Relaxed surfaces of AgKY2F8 (P21/m)

Miller indices refer to the conventional cell with roughly a = 6.0 Å, b = 3.6 Å, c = 15.2 Å, beta = 90.5°. A slab's termination, or an adsorbate's site, needn't be the most stable one. Unless it was free, the lattice is the bulk crystal's, which may come from another functional.

A (001) slab (2 Ag, 16 F, 2 K and 4 Y atoms), relaxed in r2SCAN with the first 10 atoms held:
24
Lattice="3.558 0 0 0 5.9774 0 0 0 29.2778" pbc="T T F"
F 2.669 2.998 11.751
Y 0.89 4.533 11.794
F 2.669 5.374 12.896
F 0.89 3.616 13.816
K 2.669 1.681 13.954
Ag 2.669 4.664 15.377
F 0.89 0.496 15.558
F 2.669 2.415 16.41
Y 0.89 1.51 17.53
F 2.669 5.935 17.534
K 0.89 4.339 7.864
F 2.669 2.626 8.009
F 0.89 0.69 8.793
Y 2.669 1.545 9.909
F 0.89 3.071 10.009
F 2.669 5.201 10.276
F 0.89 0.843 11.394
F 0.89 3.775 17.999
F 2.669 2.162 19.012
F 0.89 0.009 19.272
Y 2.669 4.492 19.422
F 0.89 3.63 20.603
F 2.669 5.801 21.207
Ag 0.89 1.391 21.253

A (102) slab (6 Ag, 48 F, 6 K and 12 Y atoms), relaxed in r2SCAN:
72
Lattice="3.558 0 0 0 19.349 0 0 0 28.9534" pbc="T T F"
F 2.677 7.188 7.901
F 0.899 17.898 8.001
K 2.677 4.472 8.158
Ag 0.898 14.136 8.372
F 0.898 2.724 8.488
F 2.679 15.756 8.468
F 2.676 9.518 8.804
F 0.897 11.685 8.954
F 2.678 0.714 9.213
Y 0.897 7.933 9.166
Y 2.678 17.82 9.242
F 0.897 5.804 9.599
F 2.676 13.427 9.916
Y 2.676 11.243 10.289
Y 0.899 1.743 10.37
F 2.678 3.167 10.458
F 2.677 7.591 10.541
F 0.899 18.645 10.475
F 0.897 9.692 10.721
F 2.678 16.682 11.11
K 0.897 14.737 11.349
Ag 2.667 5.281 11.517
F 0.897 12.189 11.561
F 2.677 0.974 11.8
F 0.898 2.797 12.458
F 2.676 10.792 12.615
Ag 0.906 17.787 12.772
K 2.677 8.247 12.959
F 0.896 6.285 13.052
F 2.676 13.334 13.466
F 0.897 15.402 13.739
F 0.898 0.618 13.829
Y 2.677 2.075 13.835
Y 0.897 11.724 13.819
F 2.676 4.404 13.863
F 0.897 9.577 14.405
F 2.676 17.205 14.508
F 0.896 3.029 15.049
Y 0.896 5.358 15.078
F 2.675 6.815 15.083
Y 2.676 15.058 15.093
F 2.676 11.381 15.174
F 0.897 13.449 15.446
F 2.677 1.148 15.86
K 0.895 18.536 15.954
Ag 2.667 8.995 16.141
F 0.896 15.991 16.297
F 2.674 4.637 16.455
F 0.896 6.46 17.113
Ag 0.905 2.152 17.396
F 2.676 14.593 17.352
K 2.675 12.045 17.563
F 0.895 10.101 17.803
F 2.676 17.091 18.192
F 2.674 8.137 18.437
F 0.896 19.192 18.372
F 0.895 4.267 18.454
Y 2.674 5.691 18.543
Y 0.897 15.54 18.623
F 0.897 13.356 18.996
F 2.675 1.63 19.313
F 0.895 6.72 19.699
Y 0.895 8.963 19.671
Y 2.676 18.849 19.747
F 2.676 15.098 19.959
F 0.897 17.264 20.109
F 2.674 4.709 20.425
F 0.893 11.027 20.444
Ag 2.675 12.647 20.541
K 0.895 2.962 20.755
F 2.673 8.884 20.912
F 0.896 0.245 21.012

A (001) slab (2 Ag, 16 F, 2 K and 4 Y atoms), relaxed in r2SCAN with the first 8 atoms held:
24
Lattice="3.558 0 0 0 5.9774 0 0 0 29.8486" pbc="T T F"
F 2.669 5.482 12.686
Ag 0.89 1.314 12.867
K 0.89 4.296 14.291
F 2.669 2.361 14.428
F 0.89 0.603 15.348
Y 2.669 1.444 16.45
F 0.89 2.979 16.493
F 2.669 5.121 16.822
F 2.669 2.08 7.742
F 2.669 5.884 8.907
Y 0.89 1.506 8.956
F 0.89 3.736 9.315
F 2.669 2.143 10.36
F 0.89 0.029 10.713
Y 2.669 4.458 10.707
F 0.89 3.559 11.842
F 0.89 0.768 17.908
F 2.669 2.906 18.295
Y 0.89 4.451 18.297
F 2.669 5.334 19.356
F 0.89 3.542 20.361
K 2.669 1.624 20.606
Ag 2.669 4.727 21.76
F 0.89 0.192 21.903

A (110) slab (8 Ag, 64 F, 8 K and 16 Y atoms), relaxed in r2SCAN with the first 38 atoms held:
96
Lattice="6.9562 0 0 -0.0795 15.141 0 0 0 29.0555" pbc="T T F"
F 4.56 14.622 12.103
K 5.057 4.484 12.367
Y 1.696 6.643 12.444
Y 5.181 8.498 12.454
K 1.82 10.657 12.53
F 2.317 0.519 12.794
F 2.484 4.62 12.907
F 2.451 13.113 12.914
F 6.538 0.901 13.238
F 2.952 8.453 13.197
F 0.063 5.538 13.539
F 6.848 12.258 13.458
F 0.202 8.122 13.629
Ag 0.674 3.056 13.895
Y 4.293 0.903 13.972
Y 0.763 14.229 13.983
Ag 4.383 12.075 14.06
F 4.855 7.01 14.326
F 4.993 9.594 14.416
F 5.165 2.873 14.497
F 5.475 14.231 14.717
F 2.105 6.679 14.758
F 2.606 2.019 15.041
F 2.573 10.511 15.048
F 2.74 14.612 15.161
K 3.237 4.474 15.425
Y 6.833 6.633 15.501
Y 3.361 8.488 15.511
K 0 10.648 15.588
F 0.497 0.51 15.852
F 0.664 4.61 15.964
F 0.631 13.103 15.971
F 4.718 0.891 16.295
F 1.132 8.443 16.254
F 5.028 12.249 16.515
F 5.2 5.528 16.596
F 5.338 8.112 16.687
Ag 5.81 3.046 16.952
F 3.438 8.262 7.882
F 1.204 6.799 8.312
F 6.417 9.831 8.372
F 3.221 4.596 8.479
K 0.32 4.342 8.691
F 5.48 6.338 8.913
K 3.848 10.624 8.885
Ag 3.767 2.581 8.978
F 6.051 2.071 9.058
Y 3.289 6.724 9.257
Y 6.801 8.112 9.429
F 4.104 0.521 9.799
F 4.236 12.955 10.017
F 1.374 0.719 10.105
F 4.685 8.46 10.201
F 1.587 12.378 10.282
F 1.889 8.075 10.528
F 1.785 5.438 10.558
Y 6.151 0.893 10.888
Y 2.642 14.151 10.901
Ag 6.163 12.029 11.017
Ag 2.27 2.834 11.326
F 6.778 9.549 11.254
F 6.94 2.887 11.43
F 6.586 6.944 11.397
F 3.857 6.626 11.626
F 0.295 14.224 11.677
F 4.426 2.053 11.982
F 4.405 10.532 12.018
Ag 2.662 12.075 16.9
Y 2.474 0.994 17.036
Y 5.902 14.213 17.017
F 3.056 6.983 17.21
F 3.316 2.927 17.482
F 3.179 9.597 17.539
F 3.619 14.199 17.808
F 0.318 6.616 17.859
F 0.761 2.018 18.121
F 0.471 10.466 18.069
F 0.954 14.564 18.173
Y 4.953 6.734 18.49
Y 1.469 8.506 18.586
F 5.607 0.583 18.781
K 1.307 4.372 19.085
F 5.809 13.215 19.074
K 5 10.587 19.204
F 2.846 0.991 19.341
F 5.527 4.935 19.317
F 6.248 8.271 19.442
Ag 1.353 12.048 19.531
F 3.128 7.314 19.64
Y 0.569 0.718 20.031
Y 4.038 14.429 20.025
F 1.935 9.826 20.158
F 3.523 12.397 20.211
F 0.813 2.538 20.9
F 1.9 14.384 20.898
F 5.715 15.068 21.252

A (012) slab (8 Ag, 64 F, 8 K and 16 Y atoms), relaxed in r2SCAN with the first 38 atoms held:
96
Lattice="5.9774 0 0 -0.0925 16.7298 0 0 0 29.3391" pbc="T T F"
F 5.121 8.241 12.018
F 2.166 0.849 12.476
Y 4.467 1.2 12.641
K 4.296 5.193 12.552
F 2.905 9.544 12.631
F 0.403 13.746 12.64
F 0.603 6.15 13.001
F 5.282 10.58 13.118
F 5.482 2.984 13.479
F 2.979 7.186 13.488
Y 1.418 15.53 13.478
K 1.589 11.537 13.567
F 3.718 15.88 13.643
F 0.764 8.489 14.101
F 0.042 0.439 14.249
F 2.361 4.561 14.22
Ag 4.571 12.825 14.173
Y 4.44 8.826 14.259
F 2.323 13.76 14.612
F 3.562 1.456 14.727
Y 1.444 6.39 15.08
F 3.524 10.655 15.119
F 5.843 14.777 15.09
Ag 1.314 2.391 15.166
F 5.121 6.728 15.239
F 2.074 16.066 15.696
K 4.296 3.679 15.772
F 2.905 8.03 15.851
F 0.403 12.232 15.86
Y 4.374 16.416 15.861
F 0.603 4.637 16.221
F 5.282 9.066 16.338
F 5.482 1.471 16.699
F 2.979 5.673 16.708
Y 1.418 14.017 16.699
K 1.589 10.024 16.788
F 3.718 14.367 16.863
F 0.764 6.975 17.321
F 2.307 8.203 7.432
F 3.635 4.317 8.281
F 5.857 1.299 8.695
K 4.256 6.846 8.829
Y 1.411 9.397 8.846
F 5.245 9.698 8.847
F 1.267 15.552 8.949
F 2.317 2.198 9.159
Ag 1.649 4.684 9.3
F 2.757 11.023 9.272
Y 4.449 2.681 9.48
F 0.665 7.528 9.77
K 1.628 13.243 9.976
F 5.547 4.505 10.108
Y 1.484 0.424 10.212
F 5.341 12.221 10.21
F 2.998 8.651 10.256
F 3.806 0.649 10.471
Y 4.422 10.416 10.942
F 2.469 6.076 11.034
F 0.78 9.93 10.976
F 0.043 2.036 11.111
Ag 4.451 14.183 11.391
F 2.314 15.267 11.437
F 3.55 2.991 11.523
F 3.312 12.127 11.836
F 5.841 16.292 11.796
Y 1.447 7.896 11.886
Ag 1.328 3.876 12.115
Ag 4.557 11.341 17.224
F 2.573 3.09 17.503
Y 4.438 7.32 17.453
F -0.048 15.654 17.543
F 2.335 12.226 17.816
Ag 1.434 1.033 17.948
F 3.479 16.679 17.902
F 5.842 13.181 18.228
F 3.416 9.14 18.306
Y 1.463 4.8 18.397
F 5.105 5.286 18.363
F 2.079 14.567 18.868
F 0.544 2.995 19.129
F 2.887 6.565 19.083
Y 4.401 14.792 19.128
F 0.338 10.712 19.231
K 4.257 1.974 19.363
F 5.22 7.688 19.569
Y 1.436 12.535 19.859
Ag 4.236 10.532 20.039
F 3.128 4.194 20.067
F 3.567 13.019 20.18
F 4.525 16.394 20.39
F 0.64 5.518 20.492
Y 4.474 5.82 20.493
K 1.629 8.37 20.511
F 0.028 13.917 20.645
F 2.25 10.9 21.058
F 3.578 7.013 21.907
